Relaxed surfaces of CuAlBe2Te4 (P-42m)

Miller indices refer to the conventional cell with roughly a = 5.8 Å, c = 5.8 Å. A slab's termination, or an adsorbate's site, needn't be the most stable one. Unless it was free, the lattice is the bulk crystal's, which may come from another functional.

A (110) slab (3 Al, 6 Be, 3 Cu and 12 Te atoms), relaxed in r2SCAN+rVV10 with the first 8 atoms held:
24
Lattice="5.8417 0 0 0 8.2252 0 0 0 24.5949" pbc="T T F"
Te 1.553 4.113 11.243
Te 1.553 0 11.349
Be 2.921 2.056 11.296
Be 2.921 6.169 11.296
Cu 0 0 13.352
Te 4.288 2.003 13.352
Al 0 4.113 13.352
Te 4.288 6.222 13.352
Te 1.553 4.113 6.883
Te 1.445 0 7.047
Be 2.506 2.113 7.705
Be 2.506 6.113 7.705
Cu 0.184 4.113 9.057
Al 5.815 0 9.218
Te 4.324 2.154 9.273
Te 4.324 6.072 9.273
Te 1.618 0 15.335
Be 2.958 2.09 15.442
Be 2.958 6.135 15.442
Te 1.574 4.113 15.451
Al 5.38 0 16.825
Cu 5.433 4.113 16.916
Te 4.154 2.085 17.572
Te 4.154 6.14 17.572

A (001) slab (3 Al, 6 Be, 3 Cu and 12 Te atoms), relaxed in r2SCAN+rVV10:
24
Lattice="5.8161 0 0 0 5.8161 0 0 0 31.785" pbc="T T F"
Te 1.735 4.55 8.373
Te 4.473 1.564 8.477
Be 5.619 3.507 8.969
Cu 0.013 5.638 9.949
Al 2.848 2.845 10.011
Te 1.375 1.343 11.593
Te 4.386 4.333 11.591
Be 2.924 0.014 12.955
Be 0.018 2.867 12.962
Te 4.419 1.392 14.339
Te 1.451 4.371 14.313
Al 2.924 2.882 15.88
Cu 0.041 5.789 15.881
Te 1.443 1.401 17.448
Te 4.422 4.368 17.422
Be 5.798 2.872 18.806
Be 2.95 5.787 18.8
Te 4.472 1.325 20.171
Te 1.482 4.337 20.168
Al 2.969 2.8 21.75
Cu 0.179 5.778 21.812
Be 2.309 5.571 22.793
Te 4.251 4.423 23.285
Te 1.265 1.686 23.389

A (100) slab (6 Al, 12 Be, 6 Cu and 24 Te atoms), relaxed in r2SCAN+rVV10:
48
Lattice="5.8417 0 0 0 11.6322 0 0 0 31.7083" pbc="T T F"
Te 1.53 4.569 8.388
Te 4.462 1.276 8.496
Te 4.368 7.196 8.522
Te 1.623 10.186 8.466
Be 2.925 8.621 9.715
Al 0.04 3.055 9.793
Be 2.945 5.673 9.919
Be 2.922 0.187 9.973
Al 5.826 8.736 10
Cu 0.053 11.419 10.062
Te 1.573 1.584 11.475
Te 4.307 4.382 11.494
Te 1.581 7.295 11.541
Te 4.123 10.151 11.577
Cu 0.034 0.042 12.76
Cu 5.802 5.785 12.95
Be 2.991 2.961 12.95
Be 2.838 8.67 13.121
Te 4.315 1.405 14.314
Te 1.599 4.445 14.352
Te 4.306 7.232 14.415
Te 1.481 10.25 14.365
Be 2.914 0.016 15.811
Al 0.021 2.933 15.79
Be 2.927 5.832 15.897
Al 5.821 8.749 15.919
Te 1.536 1.416 17.294
Te 4.361 4.434 17.343
Te 1.526 7.221 17.395
Te 4.243 10.261 17.356
Be 3.003 2.854 18.588
Be 2.851 8.777 18.758
Cu 0.039 11.601 18.758
Cu 5.807 5.858 18.948
Te 1.719 4.335 20.131
Te 4.261 1.479 20.168
Te 4.269 7.4 20.234
Te 1.535 10.198 20.214
Cu 5.789 5.603 21.646
Al 0.015 2.92 21.708
Be 2.92 6.003 21.735
Be 2.896 11.489 21.789
Al 5.802 8.871 21.916
Be 2.917 2.805 21.993
Te 1.474 1.38 23.186
Te 4.218 4.369 23.242
Te 1.379 7.092 23.212
Te 4.312 10.385 23.32

A (110) slab (5 Al, 10 Be, 5 Cu and 20 Te atoms), relaxed in r2SCAN+rVV10 with the first 16 atoms held:
40
Lattice="5.8417 0 0 0 8.2252 0 0 0 32.8201" pbc="T T F"
Cu 0 0 13.352
Te 4.288 2.003 13.352
Al 0 4.113 13.352
Te 4.288 6.222 13.352
Te 1.553 0 15.355
Be 2.921 2.056 15.409
Be 2.921 6.169 15.409
Te 1.553 4.113 15.462
Al 0 0 17.465
Te 4.288 2.11 17.465
Cu 0 4.113 17.465
Te 4.288 6.116 17.465
Be 2.921 2.056 19.521
Te 1.553 4.113 19.468
Be 2.921 6.169 19.521
Te 1.553 0 19.575
Te 1.543 4.113 6.877
Te 1.436 0 7.035
Be 2.492 2.112 7.704
Be 2.492 6.113 7.704
Cu 0.155 4.113 9.039
Al 5.799 0 9.202
Te 4.309 2.153 9.276
Te 4.309 6.072 9.276
Te 1.534 4.113 11.217
Te 1.542 0 11.32
Be 2.918 2.069 11.318
Be 2.918 6.156 11.318
Cu 0.008 0 21.621
Te 4.295 2.014 21.567
Al 0.019 4.113 21.585
Te 4.295 6.211 21.567
Te 1.641 0 23.567
Be 2.972 2.095 23.66
Te 1.586 4.113 23.685
Be 2.972 6.13 23.66
Al 5.392 0 25.039
Cu 5.442 4.113 25.144
Te 4.165 2.083 25.79
Te 4.165 6.142 25.79
